Relaxed point defects in HfY2Pb6Sn2Te13 (P-1)

Each is one defect in a periodic cell, named by the atoms that it adds and removes. Nearby atoms may have rearranged, and its site needn't be the most stable one. Unless it was free, the lattice is the bulk crystal's, which may come from another functional.

One Pb vacancy (Hf3Pb17Sn6Te39Y6), relaxed in r2SCAN+rVV10:
71
Lattice="6.1337 -5.3429 -8.609 4.981 -6.5838 -25.8249 9.7847 13.5511 -8.6052" pbc="T T T"
Pb 16.914 1.498 -36.469
Te 15.699 4.388 -35.462
Te 15.264 -3.364 -34.669
Te 12.765 2.07 -32.904
Pb 15.87 3.057 -32.398
Te 12.004 -5.578 -32.195
Te 14.858 5.957 -31.664
Pb 11.008 -2.75 -31.12
Te 14.008 -1.601 -30.807
Sn 9.989 -10.001 -30.49
Sn 12.971 1.055 -29.771
Te 8.969 -7.371 -29.721
Te 15.89 1.976 -29.462
Pb 11.916 -6.423 -29.211
Te 11.79 3.87 -28.557
Pb 7.978 -4.553 -28.363
Pb 14.851 4.995 -28.357
Te 10.978 -3.545 -28.075
Te 13.889 7.784 -27.348
Y 9.933 -0.781 -27.099
Te 12.826 0.274 -26.831
Hf 4.995 -6.555 -25.792
Hf 11.899 2.873 -25.814
Te 7.779 -5.751 -25.553
Te 14.667 3.723 -25.573
Te 10.958 5.432 -24.807
Y 6.937 -2.971 -24.53
Y 13.867 6.504 -24.532
Te 9.891 -2.066 -24.292
Pb 12.954 -1.108 -23.736
Te 12.8 9.254 -23.558
Pb 8.785 0.667 -23.29
Te 11.99 1.852 -23.075
Pb 8.158 -6.778 -22.468
Sn 10.823 4.647 -21.865
Te 7.012 -3.925 -21.494
Te 13.906 5.542 -21.513
Sn 10.092 -3.073 -21.015
Pb 12.757 8.386 -20.546
Te 8.9 -0.254 -19.942
Pb 11.968 0.799 -19.774
Te 8.093 -7.64 -19.45
Pb 7.914 2.711 -19.29
Te 11.01 3.641 -18.746
Y 13.968 4.578 -18.511
Y 7.074 -4.879 -18.441
Te 9.962 -3.833 -18.138
Te 6.228 -2.106 -17.465
Te 13.154 7.332 -17.468
Hf 8.998 -1.261 -17.171
Te 8.069 1.346 -16.204
Y 10.97 2.388 -15.922
Te 7.012 -6.165 -15.672
Te 9.926 5.142 -14.942
Pb 6.079 -3.394 -14.697
Pb 12.945 6.109 -14.678
Te 9.082 -2.264 -14.472
Pb 8.883 8.018 -13.885
Te 11.937 9.118 -13.573
Te 5.008 -0.345 -13.538
Sn 8.002 0.397 -13.348
Sn 10.96 11.826 -12.615
Te 6.868 3.187 -12.226
Pb 9.868 4.249 -11.923
Te 6.045 -4.323 -11.335
Te 8.861 7.146 -10.873
Pb 5.041 -1.382 -10.585
Te 8.149 -0.484 -10.147
Te 5.641 4.967 -8.343
Te 5.207 -2.782 -7.602
Te 4.888 6.746 -4.307
